Relaxed surfaces of Fe2AlB2 (Cmmm)

Miller indices refer to the conventional cell with roughly a = 2.9 Å, b = 11.0 Å, c = 2.9 Å. A slab's termination, or an adsorbate's site, needn't be the most stable one. Unless it was free, the lattice is the bulk crystal's, which may come from another functional.

A (010) slab (4 Al, 8 B and 8 Fe atoms, net moment 10.8 μB), relaxed in RPBE:
20
Lattice="2.8847 0 0 0 5.86 0 0 0 25.2233" pbc="T T F"
Al 1.442 4.395 7.113
Fe 0 2.938 8.757
Fe 0 5.852 8.757
B 1.442 1.465 9.282
B 1.442 4.395 9.374
B 1.442 0.011 10.321
B 1.442 2.919 10.321
Fe 0 1.465 10.974
Fe 0 4.395 11.006
Al 1.442 0.011 12.612
Al 1.442 2.919 12.612
Fe 0 1.465 14.25
Fe 0 4.395 14.218
B 1.442 0.011 14.902
B 1.442 2.919 14.902
B 1.442 4.395 15.85
B 1.442 1.465 15.942
Fe 0 2.938 16.467
Fe 0 5.852 16.467
Al 1.442 4.395 18.11

A (010) slab with O added as an adsorbate (12 Al, 24 B, 24 Fe and 1 O atoms, net moment 32.1 μB), relaxed in RPBE with the first 33 atoms held:
61
Lattice="2.8847 5.86 0 -5.7693 5.86 0 0 0 25.2233" pbc="T T F"
Al -4.327 4.395 5.863
Al -1.442 4.395 5.863
Al 1.442 4.395 5.863
Fe -2.885 2.938 7.507
Fe 0 2.938 7.507
Fe -2.885 5.852 7.507
Fe 0 5.852 7.507
Fe -2.885 8.798 7.507
Fe -2.885 11.712 7.507
B -1.442 1.465 8.032
B -4.327 7.325 8.032
B -1.442 7.325 8.032
B -4.327 4.395 8.124
B -1.442 4.395 8.124
B 1.442 4.395 8.124
B -1.442 2.919 9.071
B -4.327 5.871 9.071
B -1.442 5.871 9.071
B 1.442 5.871 9.071
B -4.327 8.779 9.071
B -1.442 8.779 9.071
Fe 0 1.465 9.724
Fe -2.885 7.325 9.724
Fe 0 7.325 9.724
Fe -2.885 4.395 9.756
Fe 0 4.395 9.756
Fe -2.885 10.255 9.756
Al -1.442 2.919 11.362
Al -4.327 5.871 11.362
Al -1.442 5.871 11.362
Al 1.442 5.871 11.362
Al -4.327 8.779 11.362
Al -1.442 8.779 11.362
Fe 0.004 1.456 12.99
Fe -2.883 4.393 12.975
Fe 0 4.395 12.962
Fe -2.884 7.325 13.005
Fe -0.004 7.334 12.99
Fe -2.886 10.256 12.975
B -1.442 2.919 13.647
B 1.442 5.871 13.647
B -4.322 5.868 13.654
B -1.448 5.871 13.652
B -4.321 8.779 13.651
B -1.448 8.782 13.655
B -4.327 4.394 14.61
B -1.43 4.393 14.615
B 1.43 4.397 14.614
B -1.442 1.465 14.694
B -4.312 7.322 14.7
B -1.457 7.328 14.702
Fe -2.884 2.937 15.218
Fe 0.004 2.916 15.173
Fe -2.883 5.84 15.23
Fe -0.003 5.875 15.174
Fe -2.888 8.809 15.23
Fe -2.884 11.712 15.219
Al -4.326 4.394 16.879
Al -1.485 4.39 16.904
Al 1.484 4.396 16.903
O 0 4.391 17.871
